Relaxed structures: P4mm PbTiO3(210) on C2/c Li3TaO4(001)

2 cells of PbTiO3(210) on 2 of Li3TaO4(001), with [001] along [100]; the film is strained by +2.0% and −2.9% in the plane and +0.7% along its normal. The learned potential PET-MAD placed the film on the substrate, for up to three pairs of terminations. DFT then relaxed up to 6 Å on each side of the interface, with the rest of the substrate held and the rest of the film rigid, and the same atoms of each slab alone.

The interface (60 Li, 146 O, 22 Pb, 20 Ta and 22 Ti atoms), relaxed in r2SCAN+rVV10:
270
Lattice="5.9516 5.9714 0 -5.9912 5.9714 0 0 0 53.76" pbc="T T F"
O -2.341 5.465 7.203
O 3.631 5.465 7.203
O 0.967 1.977 7.278
O 0.948 7.949 7.278
Li -0.744 0.831 7.409
Li -0.764 6.803 7.409
Li 2.076 3.593 7.498
Li -0.892 4.143 7.509
Li 2.057 9.565 7.498
Li -0.911 10.114 7.509
O -5.174 5.197 7.642
O 0.797 5.197 7.642
Ta -3.845 6.519 7.699
Ta 2.126 6.519 7.699
O -2.349 8.183 7.718
O 3.622 8.183 7.718
Li 0.748 2.277 9.531
Li 0.728 8.248 9.531
Ta -2.023 2.307 9.615
O -0.812 3.726 9.578
O -3.658 6.741 9.582
O 2.314 6.741 9.582
Ta -2.043 8.278 9.615
O -0.832 9.697 9.578
O -0.793 0.869 9.699
O -3.654 3.642 9.747
O 2.318 3.642 9.747
Li 0.451 5.229 9.653
O -0.812 6.841 9.699
Li 0.431 11.2 9.653
Li -2.142 5.285 9.825
Li 3.829 5.284 9.825
O -2.369 8.306 11.611
O 3.602 8.306 11.611
Li -0.503 0.767 11.703
Ta 2.029 3.725 11.707
O 0.794 5.15 11.655
Li -3.842 6.729 11.651
Li -0.523 6.738 11.703
Li 2.13 6.729 11.651
Ta 2.009 9.696 11.707
O 0.774 11.122 11.655
O 0.797 2.309 11.772
Li -0.767 3.742 11.821
O -2.329 5.137 11.811
O 3.643 5.137 11.811
O 0.777 8.28 11.772
Li -0.787 9.714 11.821
Li -2.251 2.259 13.668
O -3.647 3.819 13.673
O 2.324 3.819 13.673
O -0.829 6.665 13.716
O 5.142 6.665 13.716
Li -2.27 8.23 13.668
Li 0.752 1.988 13.764
Ta -2.254 5.432 13.772
Ta 3.718 5.433 13.772
O -3.678 6.667 13.819
O 2.294 6.667 13.819
Li 0.732 7.959 13.764
O -0.835 3.837 13.861
Li -5.244 5.316 13.852
Li 0.727 5.316 13.852
O -0.855 9.809 13.861
Li 2.236 3.648 15.742
O -2.173 5.127 15.732
O 3.798 5.127 15.732
Li 2.216 9.62 15.742
O 0.669 2.297 15.775
Ta -0.755 3.532 15.822
Li -3.76 6.976 15.83
Li 2.211 6.976 15.83
O 0.65 8.268 15.775
Ta -0.775 9.503 15.822
O -2.179 2.3 15.878
O 0.639 5.145 15.921
Li -0.758 6.706 15.925
Li 5.213 6.706 15.925
O -2.199 8.271 15.878
O 0.619 11.117 15.921
O -0.673 3.829 17.788
Li -2.239 5.22 17.784
Li 3.733 5.22 17.784
O -3.809 6.656 17.831
O 2.163 6.656 17.831
O -0.693 9.8 17.788
O -3.796 3.807 17.934
O 2.175 3.807 17.934
Ta -5.036 5.227 17.887
Ta 0.936 5.227 17.887
Li -2.519 8.221 17.879
Li 3.452 8.221 17.879
O -0.645 0.669 17.977
Li 0.829 2.236 17.967
O -0.665 6.641 17.977
Li 0.809 8.208 17.967
O 0.63 5.307 19.848
O 0.61 11.278 19.848
Li -3.487 3.726 19.945
Li -0.844 3.74 19.857
Li 2.484 3.726 19.945
Ta -0.97 6.72 19.938
Ta 5.001 6.72 19.938
O -2.21 8.14 19.891
O 3.761 8.14 19.891
Li -0.864 9.711 19.857
O 0.658 2.147 20.037
O -2.198 5.292 19.994
O 3.774 5.292 19.994
Li -3.768 6.727 20.041
Li 2.204 6.727 20.041
O 0.639 8.119 20.037
O -0.64 0.818 21.901
O 2.171 3.658 21.947
Li -5.217 5.249 21.927
Li 0.694 5.243 21.91
O -0.696 6.813 21.902
O 2.133 9.667 21.949
Ta 0.739 2.432 22.007
Li -2.272 5.018 22.01
Li 3.749 4.965 21.997
Ta 0.718 8.431 21.997
Li -2.262 2.341 22.087
O -0.678 3.67 22.055
O -3.801 6.805 22.146
O 2.11 6.852 22.079
Li -2.26 8.267 22.07
O -0.711 9.651 22.061
O 0.837 2.125 23.942
O 3.605 5.309 23.934
Li 5.223 6.538 23.926
Li 2.333 3.704 23.983
Li -0.798 4.033 24.048
Ta 2.153 6.519 24.046
Li -0.813 6.705 23.954
O 0.759 8.143 23.977
O -2.322 5.288 24.087
O 0.713 5.333 24.084
Ta -3.736 6.524 24.129
O 3.545 8.194 24.135
Li 2.196 9.711 24.146
Li -0.718 9.841 24.147
O -5.127 5.255 24.175
O -2.293 8.086 24.288
Li 0.725 2.294 25.887
O 2.254 3.744 25.879
O 5.131 6.755 25.911
Ta -2.008 2.169 26.033
O -0.783 3.589 25.991
Li 3.728 5.268 26
O 2.331 6.77 25.969
Li 0.761 4.803 26.108
O -3.763 6.882 26.109
Li 0.747 8.291 26.224
O -0.921 9.679 26.243
Ta -2.406 8.494 26.283
Li 0.395 11.408 26.345
Li -2.106 5.157 26.357
O 2.356 9.508 26.478
O -1.034 6.881 26.723
O 3.889 7.992 28.246
O -2.945 8.871 28.189
O -0.021 0.041 28.297
Ti -3.265 3.422 28.31
O -2.159 4.822 28.33
Ti -0.128 6.535 28.305
O 0.996 7.921 28.253
O 0.838 4.982 28.576
Pb -3.625 6.74 29.048
Pb -0.628 9.825 29.065
Ti -0.801 1.051 29.567
Ti 2.143 4.059 29.645
O 3.392 5.309 29.728
O 0.411 2.349 29.767
O -1.047 6.842 29.873
O 1.846 9.788 29.945
Pb -1.064 4.412 30.703
O -2.962 8.628 30.766
O 0.013 11.657 30.826
Pb 1.849 7.397 30.883
O 1.249 4.514 31.439
O 4.143 7.514 31.466
Ti -4.507 4.734 31.627
O -3.201 5.953 31.587
Ti -1.55 7.704 31.618
O -0.266 8.937 31.621
Pb 1.265 2.158 32.372
Pb 4.269 5.157 32.392
O -0.574 6.221 32.475
O 2.358 9.203 32.511
Ti -2.127 2.329 33.327
O -0.829 3.543 33.324
Ti 0.849 5.314 33.327
O 2.146 6.529 33.324
O -2.361 8.03 33.326
O 0.615 11.015 33.326
O 1.81 3.834 34.193
Pb -2.348 5.726 34.202
O 4.786 6.82 34.193
Pb 0.628 8.712 34.202
O 0.035 5.641 35.08
Ti -5.722 5.912 35.081
O -4.424 7.126 35.078
O 3.011 8.627 35.08
Ti -2.746 8.897 35.081
O -1.448 10.112 35.078
O -1.785 7.417 35.947
O 1.191 10.403 35.947
Pb 0.048 3.337 35.956
Pb 3.024 6.323 35.956
O 2.432 3.253 36.834
Ti -3.325 3.523 36.835
O -2.028 4.738 36.832
O 5.408 6.238 36.834
Ti -0.349 6.509 36.835
O 0.948 7.723 36.832
O 0.611 5.029 37.701
Pb -3.546 6.92 37.71
O 3.587 8.014 37.701
Pb -0.57 9.906 37.71
Ti -0.929 1.135 38.589
O 0.369 2.349 38.586
Ti 2.047 4.12 38.589
O 3.345 5.335 38.586
O -1.163 6.835 38.588
O 1.813 9.821 38.588
Pb -1.15 4.532 39.464
Pb 1.826 7.517 39.464
O -2.983 8.611 39.455
O -0.007 11.597 39.455
O 1.233 4.447 40.342
Ti -4.523 4.717 40.343
O -3.226 5.932 40.34
O 4.209 7.432 40.342
Ti -1.548 7.703 40.343
O -0.25 8.918 40.34
Pb 1.247 2.143 41.218
Pb 4.222 5.129 41.218
O -0.587 6.223 41.209
O 2.389 9.208 41.209
O -0.857 3.579 42.036
O 2.119 6.564 42.036
Ti -2.077 2.316 42.08
Ti 0.898 5.302 42.08
O -2.34 8.005 42.124
O 0.636 10.991 42.124
Pb -2.369 5.699 42.819
Pb 0.607 8.685 42.819
O 1.825 3.85 42.884
O 4.8 6.836 42.884
O 0.023 5.687 43.795
O 2.999 8.673 43.795
Ti -5.844 5.988 43.934
Ti -2.868 8.974 43.934
O -4.415 7.141 43.979
O -1.44 10.127 43.979
O -1.871 7.588 45.039
O 1.105 10.574 45.039
Pb 0.063 3.517 45.346
Pb 3.038 6.503 45.346
Ti -3.277 3.554 45.389
Ti -0.302 6.539 45.389
O 2.331 3.365 45.537
O -2.208 5.033 45.501
O 5.307 6.35 45.537
O 0.768 8.019 45.501
Pb -3.683 6.798 46.162
Pb -0.708 9.783 46.162
O 0.317 5.394 46.571
O 3.293 8.38 46.571

The strained slab of P4mm PbTiO3(210) alone (66 O, 22 Pb and 22 Ti atoms), relaxed in r2SCAN+rVV10:
110
Lattice="5.9516 5.9714 0 -5.9912 5.9714 0 0 0 32" pbc="T T F"
O -2.772 4.639 6.5
O 0.978 7.901 6.698
O 2.71 3.09 7.135
O -0.153 0.291 7.189
Ti -0.1 6.55 7.178
Ti 2.468 9.191 7.205
O 0.721 5.125 7.731
Pb -3.779 6.773 7.697
Pb -0.809 10.091 7.806
O 3.691 8.081 7.906
Ti -0.798 1.158 8.64
Ti 2.117 3.929 8.554
O -1.084 6.971 8.576
O 1.711 9.829 8.728
O 0.463 2.432 8.813
O 3.39 5.253 8.78
Pb -1.036 4.422 9.727
O -2.99 8.596 9.713
O -0.027 11.624 9.712
Pb 1.975 7.329 9.788
O -3.233 5.92 10.429
O 1.171 4.483 10.518
Ti -4.534 4.716 10.503
O 4.184 7.455 10.515
Ti -1.561 7.724 10.518
O -0.298 8.948 10.494
Pb 1.274 2.139 11.347
Pb 4.252 5.099 11.332
O -0.609 6.221 11.334
O 2.368 9.19 11.355
O -0.831 3.544 12.249
O 2.145 6.53 12.249
Ti -2.128 2.329 12.252
Ti 0.847 5.315 12.252
O -2.363 8.03 12.251
O 0.613 11.016 12.251
O 1.808 3.835 13.118
Pb -2.349 5.727 13.127
O 4.784 6.821 13.118
Pb 0.626 8.712 13.127
O 0.034 5.642 14.005
Ti -5.723 5.912 14.006
O -4.426 7.127 14.003
O 3.01 8.627 14.005
Ti -2.747 8.898 14.006
O -1.45 10.113 14.003
Pb 0.047 3.338 14.881
Pb 3.023 6.324 14.881
O -1.786 7.418 14.872
O 1.189 10.403 14.872
O 2.43 3.253 15.759
Ti -3.327 3.524 15.76
O -2.029 4.739 15.757
O 5.406 6.239 15.759
Ti -0.351 6.509 15.76
O 0.947 7.724 15.757
O 0.61 5.029 16.626
Pb -3.548 6.921 16.635
O 3.586 8.015 16.626
Pb -0.572 9.907 16.635
Ti -0.93 1.135 17.514
O 0.367 2.35 17.511
Ti 2.046 4.121 17.514
O 3.343 5.336 17.511
O -1.164 6.836 17.513
O 1.811 9.822 17.513
Pb -1.151 4.532 18.389
Pb 1.825 7.518 18.389
O -2.985 8.612 18.38
O -0.009 11.598 18.38
O 1.232 4.448 19.267
Ti -4.525 4.718 19.268
O -3.227 5.933 19.265
O 4.208 7.433 19.267
Ti -1.549 7.704 19.268
O -0.251 8.918 19.265
Pb 1.245 2.144 20.143
Pb 4.221 5.13 20.143
O -0.588 6.223 20.134
O 2.388 9.209 20.134
Ti -2.079 2.317 21.006
O -0.859 3.579 20.961
Ti 0.897 5.302 21.006
O 2.117 6.565 20.961
O -2.341 8.006 21.049
O 0.635 10.991 21.049
Pb -2.37 5.7 21.744
Pb 0.605 8.686 21.744
O 1.823 3.851 21.809
O 4.799 6.837 21.809
O 0.021 5.688 22.72
O 2.997 8.674 22.72
Ti -5.845 5.989 22.859
O -4.417 7.142 22.904
Ti -2.87 8.974 22.859
O -1.441 10.128 22.904
O -1.872 7.589 23.964
O 1.104 10.575 23.964
Pb 0.061 3.518 24.271
Ti -3.279 3.554 24.314
Ti -0.303 6.54 24.314
Pb 3.037 6.504 24.271
O -2.209 5.034 24.426
O 0.767 8.02 24.426
O 2.33 3.365 24.462
O 5.306 6.351 24.462
Pb -3.685 6.798 25.087
Pb -0.709 9.784 25.087
O 0.316 5.395 25.496
O 3.291 8.381 25.496

The interface (60 Li, 146 O, 22 Pb, 20 Ta and 22 Ti atoms), relaxed in r2SCAN+rVV10:
270
Lattice="5.9516 5.9714 0 -5.9912 5.9714 0 0 0 53.76" pbc="T T F"
O -0.949 3.635 7.171
O -3.479 6.938 7.216
O 2.492 6.938 7.216
O -0.969 9.607 7.171
Li 0.892 2.075 7.376
Li -2.321 5.215 7.423
Li 3.65 5.215 7.423
Li 0.873 8.047 7.376
Li 0.328 5.115 7.453
Li 0.308 11.086 7.453
O -0.701 0.812 7.581
Ta -2.029 2.138 7.645
O -0.721 6.783 7.581
Ta -2.049 8.109 7.645
O -3.65 3.66 7.659
O 2.321 3.66 7.659
O -2.255 2.321 9.527
O 0.756 5.145 9.515
Li -3.846 6.714 9.497
Li 2.125 6.714 9.497
O -2.275 8.293 9.527
O 0.736 11.117 9.515
Li -0.452 0.715 9.597
Ta 2.016 3.764 9.556
Li -0.472 6.687 9.597
Ta 1.996 9.735 9.556
O 0.841 2.291 9.651
Li -0.775 3.753 9.741
O -2.344 5.139 9.687
O 3.627 5.139 9.687
O 0.821 8.263 9.651
Li -0.795 9.725 9.741
Li 0.757 1.998 11.64
O -3.632 3.819 11.553
O 2.339 3.819 11.553
Ta -2.261 5.429 11.65
Ta 3.711 5.429 11.65
O -0.824 6.645 11.594
O 5.147 6.645 11.594
Li 0.737 7.97 11.64
Li -2.291 8.23 11.593
Li 3.681 8.23 11.593
O -0.828 3.833 11.749
O -3.675 6.668 11.709
O 2.296 6.668 11.709
O -0.848 9.804 11.749
Li -5.246 5.319 11.758
Li 0.726 5.319 11.758
Li 2.236 3.648 13.623
O -2.173 5.127 13.613
O 3.798 5.127 13.613
Li 2.216 9.62 13.623
O 0.669 2.297 13.656
Ta -0.755 3.532 13.703
Li -3.76 6.976 13.711
Li 2.211 6.976 13.711
O 0.65 8.268 13.656
Ta -0.775 9.503 13.703
O -2.179 2.3 13.759
O 0.639 5.145 13.802
Li -0.758 6.706 13.806
Li 5.213 6.706 13.806
O -2.199 8.271 13.759
O 0.619 11.117 13.802
O -0.673 3.829 15.669
Li -2.239 5.22 15.664
Li 3.733 5.22 15.664
O -3.809 6.656 15.712
O 2.163 6.656 15.712
O -0.693 9.8 15.669
Li 0.829 2.236 15.848
O -3.796 3.807 15.815
O 2.175 3.807 15.815
Ta -5.036 5.227 15.768
Ta 0.936 5.227 15.768
Li -2.519 8.221 15.76
Li 0.809 8.208 15.848
Li 3.452 8.221 15.76
O -0.645 0.669 15.858
O -0.665 6.641 15.858
Li -0.844 3.74 17.738
O 0.63 5.307 17.729
Li -0.864 9.711 17.738
O 0.61 11.278 17.729
Li -3.487 3.726 17.826
Li 2.484 3.726 17.826
Ta -0.97 6.72 17.818
Ta 5.001 6.72 17.818
O -2.21 8.14 17.771
O 3.761 8.14 17.771
O 0.658 2.147 17.917
O -2.198 5.292 17.875
O 3.774 5.292 17.875
Li -3.768 6.727 17.922
Li 2.204 6.727 17.922
O 0.639 8.119 17.917
O -0.654 0.831 19.784
O 2.164 3.676 19.827
Li -5.248 5.242 19.78
Li 0.723 5.242 19.78
O -0.674 6.802 19.784
O 2.144 9.648 19.827
Ta 0.74 2.445 19.883
O -0.685 3.679 19.93
Li -2.246 4.971 19.875
Li 3.725 4.971 19.875
Ta 0.72 8.416 19.883
O -0.704 9.651 19.93
Li -2.251 2.328 19.963
O -3.833 6.82 19.973
O 2.139 6.82 19.973
Li -2.271 8.299 19.963
O 0.818 2.154 21.843
O 0.799 8.104 21.842
O -2.34 5.281 21.893
O 3.646 5.279 21.868
Ta -3.755 6.516 21.934
Ta 2.22 6.521 21.932
Li -0.756 6.611 21.866
Li 5.203 6.671 21.866
Li -0.775 9.972 21.928
Li 2.244 3.728 21.985
Li -0.778 3.958 21.953
O -5.177 5.296 22
O 0.804 5.274 21.987
O -2.379 8.143 22.038
O 3.621 8.114 22.057
Li 2.219 9.671 22.064
Li 0.741 2.275 23.878
Li 3.866 5.262 23.881
O 2.33 6.736 23.889
O -3.693 6.846 23.911
Li 0.764 8.275 23.918
O -0.88 9.672 23.907
O -0.799 3.642 23.996
Li 0.511 5.207 23.978
O -0.864 6.758 24.009
Ta -2.059 8.194 23.995
Li 0.542 11.223 24.024
O -0.782 0.83 24.095
Ta -2.071 2.244 24.056
Li -2.227 5.129 24.104
O 2.295 9.554 24.09
O 2.348 3.689 24.181
Li 1.998 6.858 25.85
O 0.683 8.273 25.86
Li -0.667 9.782 25.87
O -5.15 5.149 26.048
O 0.892 5.238 26.004
Li -3.529 6.501 25.966
Li -0.489 6.71 25.955
O 3.516 8.162 25.983
O -2.315 8.294 25.973
Li -0.309 0.789 26.052
Ta 2.199 3.917 26.122
O -2.442 4.936 26.073
Li -0.838 3.958 26.16
Ta 2.038 9.662 26.182
O 0.838 2.501 26.382
O 3.761 5.134 26.535
O -0.505 1.076 28.086
O 2.311 3.624 28.117
O 1.598 9.255 28.094
Ti 4.013 5.97 28.246
Ti 0.684 2.664 28.339
O -2.298 6.221 28.443
Pb -1.52 8.369 28.637
O -0.467 3.929 28.752
O 2.591 6.837 28.908
Pb -4.506 5.543 29.168
O 4.466 4.982 29.701
Ti -1.355 5.358 29.769
Ti 1.81 8.416 29.761
O 1.378 1.994 29.937
O -0.06 6.586 29.903
O -2.862 3.619 30.141
Pb 1.982 5.147 30.715
O 0.334 9.23 30.651
O -2.747 6.173 30.927
Pb -0.989 2.11 30.988
O -2.365 8.921 31.501
O -0.801 4.416 31.608
O -5.463 5.871 31.606
O 2.104 7.395 31.594
Ti -3.621 7.675 31.633
Ti -0.725 10.553 31.594
O 3.828 5.593 32.439
Pb -0.222 7.417 32.398
O 0.879 2.584 32.536
Pb -3.268 4.481 32.522
O -1.81 2.373 33.359
Ti -0.045 4.057 33.362
O 1.166 5.359 33.359
O -3.31 6.828 33.361
Ti 2.931 7.043 33.362
O -0.334 9.813 33.361
Pb 0.377 0.862 34.237
Pb 3.353 3.847 34.237
O -1.528 5.013 34.228
O 1.447 7.999 34.228
O 0.284 3.245 35.115
O -4.207 4.762 35.113
O 3.26 6.23 35.115
Ti -2.441 6.446 35.116
O -1.231 7.747 35.113
Ti 0.534 9.431 35.116
Pb -2.019 3.25 35.991
Pb 0.956 6.236 35.991
O -3.925 7.402 35.982
O -0.949 10.387 35.982
O -0.612 1.179 36.867
Ti 1.153 2.863 36.87
O 2.364 4.165 36.867
O -2.112 5.633 36.869
Ti 4.129 5.849 36.87
O 0.864 8.619 36.869
O -0.33 3.819 37.736
Pb -4.416 5.639 37.745
O 2.646 6.805 37.736
Pb -1.44 8.625 37.745
O 1.483 2.051 38.623
O -3.008 3.567 38.621
O 4.458 5.036 38.623
Ti -1.243 5.252 38.624
O -0.033 6.553 38.621
Ti 1.733 8.237 38.624
Pb -0.821 2.056 39.499
Pb 2.155 5.042 39.499
O -2.727 6.208 39.49
O 0.249 9.193 39.49
O -0.914 4.439 40.377
O -5.405 5.956 40.375
O 2.062 7.425 40.377
Ti -3.639 7.64 40.378
O -2.429 8.942 40.375
Ti -0.664 10.626 40.378
O 0.868 2.625 41.244
O 3.844 5.61 41.244
Pb -3.217 4.445 41.253
Pb -0.242 7.43 41.253
O -1.775 2.346 42.071
Ti -0.058 4.107 42.115
O 1.201 5.331 42.071
Ti 2.918 7.093 42.115
O -3.335 6.849 42.158
O -0.359 9.835 42.158
Pb 0.351 0.841 42.854
Pb 3.327 3.826 42.854
O -1.512 5.028 42.919
O 1.464 8.014 42.919
O 0.331 3.233 43.83
O 3.306 6.218 43.83
O -4.192 4.771 44.014
Ti -2.365 6.324 43.969
O -1.216 7.756 44.014
Ti 0.611 9.309 43.969
O -3.753 7.317 45.074
O -0.777 10.303 45.074
Ti 1.184 2.911 45.424
Pb -1.839 3.265 45.381
Ti 4.16 5.896 45.424
Pb 1.136 6.251 45.381
O -0.316 1 45.535
O 2.66 3.986 45.535
O -2 5.534 45.572
O 0.976 8.519 45.572
Pb -4.538 5.501 46.197
Pb -1.562 8.487 46.197
O 0.037 3.526 46.606
O 3.012 6.511 46.606

The interface (60 Li, 146 O, 22 Pb, 20 Ta and 22 Ti atoms), relaxed in r2SCAN+rVV10:
270
Lattice="5.9516 5.9714 0 -5.9912 5.9714 0 0 0 53.76" pbc="T T F"
O -2.341 5.465 7.004
O 3.631 5.465 7.004
O 0.967 1.977 7.079
O 0.948 7.949 7.079
Li -0.744 0.831 7.21
Li -0.764 6.803 7.21
Li 2.076 3.593 7.299
Li -0.892 4.143 7.31
Li 2.057 9.565 7.299
Li -0.911 10.114 7.31
O -5.174 5.197 7.443
O 0.797 5.197 7.443
Ta -3.845 6.519 7.499
Ta 2.126 6.519 7.499
O -2.349 8.183 7.52
O 3.622 8.183 7.52
Li 0.748 2.277 9.332
Li 0.728 8.248 9.332
Ta -2.023 2.307 9.416
O -0.812 3.726 9.379
O -3.658 6.741 9.383
O 2.314 6.741 9.383
Ta -2.043 8.278 9.416
O -0.832 9.697 9.379
O -0.793 0.869 9.5
O -3.654 3.642 9.548
O 2.318 3.642 9.548
Li 0.451 5.229 9.454
O -0.812 6.841 9.5
Li 0.431 11.2 9.454
Li -2.142 5.285 9.626
Li 3.829 5.284 9.626
O -2.369 8.306 11.412
O 3.602 8.306 11.412
Li -0.503 0.767 11.504
Ta 2.029 3.725 11.508
O 0.794 5.15 11.456
Li -3.842 6.729 11.452
Li -0.523 6.738 11.504
Li 2.13 6.729 11.452
Ta 2.009 9.696 11.508
O 0.774 11.122 11.456
O 0.797 2.309 11.573
Li -0.767 3.742 11.622
O -2.329 5.137 11.613
O 3.643 5.137 11.613
O 0.777 8.28 11.573
Li -0.787 9.714 11.622
Li -2.251 2.259 13.469
O -3.647 3.819 13.474
O 2.324 3.819 13.474
O -0.829 6.665 13.516
O 5.142 6.665 13.516
Li -2.27 8.23 13.469
Li 0.752 1.988 13.565
Ta -2.254 5.432 13.573
Ta 3.718 5.433 13.573
O -3.678 6.667 13.62
O 2.294 6.667 13.62
Li 0.732 7.959 13.565
O -0.835 3.837 13.663
Li -5.244 5.316 13.653
Li 0.727 5.316 13.653
O -0.855 9.809 13.663
Li 2.236 3.648 15.543
O -2.173 5.127 15.533
O 3.798 5.127 15.533
Li 2.216 9.62 15.543
O 0.669 2.297 15.576
Ta -0.755 3.532 15.623
Li -3.76 6.976 15.631
Li 2.211 6.976 15.631
O 0.65 8.268 15.576
Ta -0.775 9.503 15.623
O -2.179 2.3 15.679
O 0.639 5.145 15.722
Li -0.758 6.706 15.727
Li 5.213 6.706 15.727
O -2.199 8.271 15.679
O 0.619 11.117 15.722
O -0.673 3.829 17.589
Li -2.239 5.22 17.585
Li 3.733 5.22 17.585
O -3.809 6.656 17.632
O 2.163 6.656 17.632
O -0.693 9.8 17.589
O -3.796 3.807 17.735
O 2.175 3.807 17.735
Ta -5.036 5.227 17.688
Ta 0.936 5.227 17.688
Li -2.519 8.221 17.68
Li 3.452 8.221 17.68
O -0.645 0.669 17.778
Li 0.829 2.236 17.768
O -0.665 6.641 17.778
Li 0.809 8.208 17.768
O 0.63 5.307 19.649
O 0.61 11.278 19.649
Li -3.487 3.726 19.747
Li -0.844 3.74 19.659
Li 2.484 3.726 19.747
Ta -0.97 6.72 19.739
Ta 5.001 6.72 19.739
O -2.21 8.14 19.692
O 3.761 8.14 19.692
Li -0.864 9.711 19.659
O 0.658 2.147 19.837
O -2.198 5.292 19.795
O 3.774 5.292 19.795
Li -3.768 6.727 19.842
Li 2.204 6.727 19.842
O 0.639 8.119 19.837
O -0.673 0.84 21.697
O 2.148 3.699 21.717
Li -5.249 5.235 21.707
Li 0.738 5.262 21.729
O -0.671 6.793 21.714
Ta 0.724 2.461 21.782
Li 3.701 5.017 21.777
Ta 0.736 8.397 21.827
O 2.153 9.64 21.783
Li -2.256 2.319 21.868
O -0.7 3.68 21.858
Li -2.223 4.984 21.854
O -3.848 6.846 21.903
Li -2.272 8.301 21.859
O -0.688 9.637 21.863
O 2.151 6.83 21.952
O 0.779 2.189 23.731
Li 2.225 3.797 23.675
O 3.621 5.259 23.746
Li 5.128 6.719 23.675
O -2.387 5.338 23.819
Li -0.716 6.479 23.769
O 0.822 8.1 23.79
Li -0.837 10.058 23.822
O -5.283 5.375 23.944
Ta -3.845 6.562 23.886
Li -3.609 3.684 23.957
O 0.839 5.252 24
Ta 2.256 6.513 23.961
O -2.48 8.282 23.962
Li -0.558 3.736 24.098
O 3.693 8.008 24.176
Li 0.698 8.455 25.684
Li -2.197 5.186 25.806
O -3.625 6.807 25.796
Ta -2.107 8.306 25.839
O -0.879 9.727 25.77
O 2.272 6.735 25.947
Li 0.287 11.334 25.894
O -0.929 3.615 26.026
O 2.268 9.575 26.028
O -0.875 6.95 26.064
Ta -2.31 2.374 26.249
Li 0.564 5.789 26.463
Li 3.561 5.374 26.785
O 5.085 6.623 26.892
Li 0.631 3.105 27.018
O 2.764 3.143 27.194
O 0.804 4.807 28.023
O 3.6 8.199 28.188
Pb -3.54 6.727 28.51
Pb -0.392 9.643 28.584
Ti -0.903 1.062 28.765
O 0.458 2.227 28.81
O 3.489 5.354 28.832
Ti 2.171 4.149 29.009
O -1.185 6.89 29.161
O 1.787 9.871 29.23
Pb -0.903 4.612 29.632
O 0.001 11.634 29.777
Pb 2.028 7.598 29.852
O -3.014 8.596 29.915
O 1.273 4.537 30.705
O 4.19 7.487 30.739
O -3.26 6.039 30.849
Ti -1.527 7.647 30.83
O -0.325 9.016 30.826
Ti -4.467 4.715 30.863
Pb 1.277 2.172 31.68
Pb 4.255 5.199 31.678
O -0.596 6.251 31.715
O 2.365 9.253 31.745
Ti -2.078 2.368 32.505
O -0.829 3.607 32.523
Ti 0.86 5.345 32.532
O 2.116 6.584 32.537
O 0.541 11.087 32.542
O -2.419 8.059 32.575
O 1.795 3.881 33.393
Pb -2.327 5.74 33.441
O 4.769 6.876 33.411
Pb 0.653 8.715 33.449
O 0.028 5.685 34.29
Ti -5.729 5.956 34.291
O -4.431 7.171 34.288
O 3.004 8.671 34.29
Ti -2.753 8.942 34.291
O -1.456 10.156 34.288
Pb 0.041 3.382 35.166
Pb 3.017 6.367 35.166
O -1.792 7.461 35.157
O 1.184 10.447 35.157
O 2.425 3.297 36.044
Ti -3.332 3.567 36.045
O -2.035 4.782 36.042
O 5.4 6.283 36.044
Ti -0.357 6.553 36.045
O 0.941 7.768 36.042
O 0.604 5.073 36.91
Pb -3.554 6.965 36.92
O 3.58 8.059 36.91
Pb -0.578 9.95 36.92
Ti -0.936 1.179 37.799
O 0.362 2.394 37.796
Ti 2.04 4.165 37.799
O 3.337 5.379 37.796
O -1.17 6.88 37.798
O 1.806 9.865 37.798
Pb -1.157 4.576 38.674
Pb 1.819 7.562 38.674
O -2.99 8.656 38.665
O -0.015 11.641 38.665
O -3.233 5.976 39.55
O -0.257 8.962 39.55
O 1.226 4.491 39.552
Ti -4.531 4.762 39.553
O 4.202 7.477 39.552
Ti -1.555 7.747 39.553
Pb 1.239 2.187 40.428
Pb 4.215 5.173 40.428
O -0.594 6.267 40.419
O 2.382 9.253 40.419
Ti -2.134 2.373 41.307
O -0.837 3.588 41.304
Ti 0.842 5.359 41.307
O 2.139 6.574 41.304
O -2.368 8.074 41.306
O 0.607 11.06 41.306
O 1.773 3.859 42.203
Pb -2.333 5.752 42.217
O 4.749 6.845 42.203
Pb 0.643 8.738 42.217
O 0.03 5.673 43.034
Ti -5.696 5.92 43.038
O 3.006 8.659 43.034
Ti -2.72 8.905 43.038
O -4.478 7.191 43.084
O -1.502 10.176 43.084
Pb -0.054 3.449 43.819
Pb 2.922 6.434 43.819
O -1.822 7.453 43.839
O 1.153 10.438 43.839
O -2.105 4.924 44.751
O 0.871 7.91 44.751
O 2.484 3.296 44.902
O 5.46 6.282 44.902
Ti -3.379 3.644 44.95
Ti -0.403 6.629 44.95
O 0.649 5.179 45.694
O 3.625 8.164 45.694
Pb -3.425 6.707 45.766
Pb -0.449 9.693 45.766
Ti -1.022 1.214 46.352
O -4.233 4.236 46.394
Ti 1.954 4.2 46.352
O -1.257 7.222 46.394
O 0.32 2.283 46.786
O 3.296 5.268 46.786
